Relaxed surfaces of FHgBaS2K (Pmmn)

Miller indices refer to the conventional cell with roughly a = 4.3 Å, b = 4.3 Å, c = 15.9 Å. A slab's termination, or an adsorbate's site, needn't be the most stable one. Unless it was free, the lattice is the bulk crystal's, which may come from another functional.

A (012) slab (6 Ba, 6 F, 6 Hg, 6 K and 12 S atoms), relaxed in r2SCAN+rVV10 with the first 12 atoms held:
36
Lattice="4.2161 0 0 0 18.3945 0 0 0 26.6662" pbc="T T F"
Ba 0 10.123 11.675
K 0 1.249 11.844
F 2.108 11.473 12.38
Hg 0 16.465 12.586
S 2.108 7.858 12.894
S 2.108 17.856 13.313
S 0 4.138 13.353
S 0 14.136 13.772
Hg 2.108 5.529 14.08
F 0 10.521 14.286
K 2.108 2.35 14.822
Ba 2.108 11.87 14.991
F 2.123 13.021 7.02
Ba 0.015 12.201 7.89
K 0.13 3.29 8.1
S 2.211 5.497 8.723
Hg 2.165 7.782 8.751
S 2.113 10.084 9.099
S 2.283 1.408 9.357
Hg 1.313 17.722 9.506
S 0.036 15.801 9.985
F 0.01 12.519 10.426
K 0.068 6.044 11.061
Ba 2.126 13.855 11.391
Ba 4.198 8.139 15.275
K 2.04 15.949 15.605
F 2.098 9.474 16.24
S 2.072 6.193 16.681
Hg 0.795 4.272 17.16
S 4.041 2.191 17.309
S 4.211 11.909 17.567
Hg 4.159 14.211 17.916
S 4.113 16.497 17.943
K 1.979 0.309 18.567
Ba 2.094 9.793 18.777
F 4.201 8.973 19.647

A (001) slab (2 Ba, 2 F, 2 Hg, 2 K and 4 S atoms), relaxed in r2SCAN+rVV10:
12
Lattice="4.2161 0 0 0 4.2595 0 0 0 29.747" pbc="T T F"
K 2.108 0 7.914
S 0 2.13 8.792
Hg 2.108 2.13 10.374
S 2.108 0 11.892
Ba 0 2.13 13.331
F 0 0 14.893
F 2.108 2.13 14.854
Ba 2.108 0 16.416
S 0 2.13 17.855
Hg 0 0 19.373
S 2.108 0 20.955
K 0 2.13 21.834

A (114) slab (10 Ba, 10 F, 10 Hg, 10 K and 20 S atoms), relaxed in r2SCAN+rVV10 with the first 16 atoms held:
60
Lattice="5.9932 0 0 0.1228 20.2347 0 0 0 26.5791" pbc="T T F"
S 4.48 14.653 11.436
K 1.514 19.641 11.385
S 1.422 6.293 12.728
K 4.388 1.304 12.78
Hg 5.901 4.185 13.038
Ba 4.449 11.715 12.996
S 1.391 2.032 13.316
F 2.935 9.57 13.278
F 5.932 9.601 13.301
S 1.483 17.138 13.264
Hg 2.966 14.986 13.541
Ba 4.418 7.455 13.583
K 4.48 17.866 13.799
S 1.452 12.878 13.851
S 4.388 4.518 15.143
K 1.483 19.764 15.194
S 1.429 9.983 7.879
Hg 1.915 7.73 7.974
S 1.495 0.657 8.165
S 2.174 5.411 8.233
K 5.168 5.76 8.305
Ba 4.246 15.3 8.408
Hg 1.441 18.608 8.394
F 2.94 13.217 8.478
F 5.707 13.283 8.53
K 4.488 0.975 8.608
Ba 4.373 11.039 8.723
S 1.232 16.31 8.771
K 1.556 3.048 10.241
S 4.34 8.071 10.332
Ba 1.369 13.407 10.489
S 4.601 18.904 10.732
S 4.575 3.77 10.835
Hg 3.074 5.89 10.789
F 5.874 11.337 10.841
F 2.917 11.388 10.888
Ba 1.387 9.228 11.181
Hg 5.895 16.798 11.242
Hg 2.972 2.372 15.337
Ba 1.487 9.942 15.398
F 2.993 7.833 15.738
F 5.95 7.782 15.692
S 4.292 15.4 15.744
S 4.266 0.267 15.847
Hg 5.793 13.28 15.79
Ba 1.505 5.763 16.09
S 4.527 11.1 16.247
K 1.317 16.123 16.338
S 1.641 2.86 17.808
Ba 4.494 8.131 17.856
F 3.16 5.888 18.049
K 4.379 18.195 17.971
F 5.927 5.953 18.101
Hg 1.432 0.563 18.185
Ba 4.621 3.87 18.171
K 3.699 13.411 18.274
S 0.7 13.759 18.347
S 1.379 18.513 18.414
Hg 0.959 11.441 18.605
S 1.444 9.187 18.7
